Relaxed crystal structures

GdMo16O44 (P1), relaxed in r2SCAN+U:
{"group": "P1", "cell": {"a": 10.869, "b": 10.948, "c": 11.119, "alpha": 90.39, "beta": 118.63, "gamma": 119.74}, "sites": [["Gd", "1a", 0, 0, 0], ["Mo", "1a", 0.19, 0.3315, 0.6195], ["Mo", "1a", 0.2328, 0.5767, 0.387], ["Mo", "1a", 0.2477, 0.6239, 0.859], ["Mo", "1a", 0.2663, 0.8304, 0.1475], ["Mo", "1a", 0.2776, 0.8632, 0.6227], ["Mo", "1a", 0.2928, 0.129, 0.8618], ["Mo", "1a", 0.3003, 0.1479, 0.4406], ["Mo", "1a", 0.3133, 0.4376, 0.1442], ["Mo", "1a", 0.6854, 0.5577, 0.8537], ["Mo", "1a", 0.7017, 0.8483, 0.5596], ["Mo", "1a", 0.7131, 0.1258, 0.3746], ["Mo", "1a", 0.7131, 0.8744, 0.1362], ["Mo", "1a", 0.7319, 0.1666, 0.8489], ["Mo", "1a", 0.7588, 0.3736, 0.1448], ["Mo", "1a", 0.7712, 0.4246, 0.6111], ["Mo", "1a", 0.8056, 0.6671, 0.3724], ["O", "1a", 0.009, 0.4829, 0.2572], ["O", "1a", 0.0445, 0.7771, 0.498], ["O", "1a", 0.086, 0.8316, 0.0824], ["O", "1a", 0.1709, 0.086, 0.2523], ["O", "1a", 0.1766, 0.007, 0.9235], ["O", "1a", 0.1868, 0.2091, 0.7566], ["O", "1a", 0.2027, 0.1879, 0.5095], ["O", "1a", 0.2263, 0.4589, 0.497], ["O", "1a", 0.2258, 0.4776, 0.7425], ["O", "1a", 0.2297, 0.4977, 0.9966], ["O", "1a", 0.2414, 0.4468, 0.2562], ["O", "1a", 0.2459, 0.2556, 0.0799], ["O", "1a", 0.2634, 0.7197, 0.4985], ["O", "1a", 0.2672, 0.765, 0.0021], ["O", "1a", 0.2709, 0.7537, 0.7485], ["O", "1a", 0.2735, 0.7131, 0.2566], ["O", "1a", 0.3097, 0.0293, 0.7517], ["O", "1a", 0.3223, 0.0064, 0.5012], ["O", "1a", 0.4511, 0.0148, 0.2515], ["O", "1a", 0.4591, 0.4364, 0.7483], ["O", "1a", 0.4956, 0.6877, 0.4962], ["O", "1a", 0.502, 0.2709, 0.009], ["O", "1a", 0.5023, 0.3103, 0.5013], ["O", "1a", 0.5071, 0.7298, 0.9906], ["O", "1a", 0.5385, 0.5593, 0.2453], ["O", "1a", 0.5429, 0.9842, 0.743], ["O", "1a", 0.6852, 0.9938, 0.5049], ["O", "1a", 0.6881, 0.9674, 0.2446], ["O", "1a", 0.7246, 0.2861, 0.7438], ["O", "1a", 0.7358, 0.2503, 0.2462], ["O", "1a", 0.7359, 0.2776, 0.5015], ["O", "1a", 0.7389, 0.2331, 0.9996], ["O", "1a", 0.7524, 0.7387, 0.9195], ["O", "1a", 0.7589, 0.5533, 0.7426], ["O", "1a", 0.7668, 0.4933, 0.9993], ["O", "1a", 0.7737, 0.5392, 0.5012], ["O", "1a", 0.7779, 0.521, 0.2515], ["O", "1a", 0.7964, 0.8094, 0.4871], ["O", "1a", 0.8252, 0.8007, 0.2426], ["O", "1a", 0.8281, 0.9979, 0.0728], ["O", "1a", 0.8313, 0.9052, 0.7473], ["O", "1a", 0.9092, 0.1619, 0.9057], ["O", "1a", 0.9669, 0.2264, 0.5003], ["O", "1a", 0.9909, 0.5164, 0.741]]}

MnMoO4 (P-421m), relaxed in r2SCAN+U:
{"group": "P-42_1m", "cell": {"a": 4.53, "c": 6.348}, "sites": [["Mo", "2c", 0, 0.5, 0.1494], ["Mn", "2c", 0, 0.5, 0.6372], ["O", "4e", 0.1988, 0.6988, 0.3734], ["O", "4e", 0.2092, 0.7092, 0.8922]]}

FeMoO4 (I41md), relaxed in r2SCAN+U:
{"group": "I4_1md", "cell": {"a": 6.494, "c": 6.217}, "sites": [["Fe", "4a", 0, 0, 0], ["Mo", "4a", 0, 0, 0.519], ["O", "8b", 0, 0.3058, 1], ["O", "8b", 0, 0.2909, 0.4938]]}

FeMoO4 (I41md), relaxed in HSE06:
{"group": "I4_1md", "cell": {"a": 6.471, "c": 6.196}, "sites": [["Fe", "4a", 0, 0, 0], ["Mo", "4a", 0, 0, 0.5205], ["O", "8b", 0, 0.3061, 0.9965], ["O", "8b", 0, 0.2884, 0.4884]]}

NiMoO4 (I41md), relaxed in r2SCAN+U:
{"group": "I4_1md", "cell": {"a": 6.555, "c": 6.011}, "sites": [["Ni", "4a", 0, 0, 0], ["Mo", "4a", 0, 0, 0.5167], ["O", "8b", 0, 0.2997, 0.9709], ["O", "8b", 0, 0.3019, 0.5098]]}

Fe2MoO6 (P42/mnm), relaxed in r2SCAN+U:
{"group": "P4_2/mnm", "cell": {"a": 4.625, "c": 8.969}, "sites": [["Mo", "2a", 0, 0, 0], ["Fe", "4e", 0, 0, 0.3346], ["O", "4f", 0.2944, 0.2944, 0], ["O", "8j", 0.3048, 0.3048, 0.3413]]}

TaMoO4 (P-421m), relaxed in r2SCAN+U:
{"group": "P-42_1m", "cell": {"a": 4.776, "c": 6.316}, "sites": [["Ta", "2c", 0, 0.5, 0.1309], ["Mo", "2c", 0, 0.5, 0.6281], ["O", "4e", 0.1902, 0.6902, 0.3588], ["O", "4e", 0.2019, 0.7019, 0.8923]]}

FeMoO3 (R3c), relaxed in r2SCAN+U:
{"group": "R3c", "cell": {"a": 5.246, "c": 14.015}, "sites": [["Fe", "6a", 0, 0, 0.355], ["Mo", "6a", 0, 0, 0.1488], ["O", "18b", 0.3129, 0.0178, 0.2485]]}

FeMoO4 (P-421m), relaxed in r2SCAN+U:
{"group": "P-42_1m", "cell": {"a": 4.588, "c": 6.204}, "sites": [["Mo", "2c", 0, 0.5, 0.1448], ["Fe", "2c", 0, 0.5, 0.6276], ["O", "4e", 0.196, 0.696, 0.3769], ["O", "4e", 0.2089, 0.7089, 0.8862]]}
